Relaxed crystal structures

Li2CrO3 (C2/m), relaxed in r2SCAN:
{"group": "C2/m", "cell": {"a": 5.007, "b": 8.481, "c": 5.031, "beta": 110.54}, "sites": [["Cr", "4g", 0, 0.1719, 0], ["Li", "2b", 0, 0.5, 0], ["Li", "2c", 0, 0, 0.5], ["Li", "4h", 0, 0.6577, 0.5], ["O", "4i", 0.2188, 0, 0.2269], ["O", "8j", 0.2508, 0.3185, 0.2258]]}

Ba2CrO4 (Pnma), relaxed in r2SCAN:
{"group": "Pnma", "cell": {"a": 7.639, "b": 5.896, "c": 10.514}, "sites": [["Ba", "4c", 0.6509, 0.25, 0.4255], ["Ba", "4c", 0.994, 0.25, 0.6957], ["Cr", "4c", 0.2188, 0.25, 0.4218], ["O", "4c", -0.01, 0.25, 0.4193], ["O", "4c", 0.3113, 0.25, 0.5784], ["O", "8d", 0.3085, 0.0048, 0.352]]}

CrV3O6 (Ia-3), relaxed in r2SCAN:
{"group": "Ia-3", "cell": {"a": 9.343}, "sites": [["Cr", "8b", 0.25, 0.25, 0.25], ["V", "24d", 0.4675, 0, 0.25], ["O", "48e", 0.3915, 0.1544, 0.3786]]}
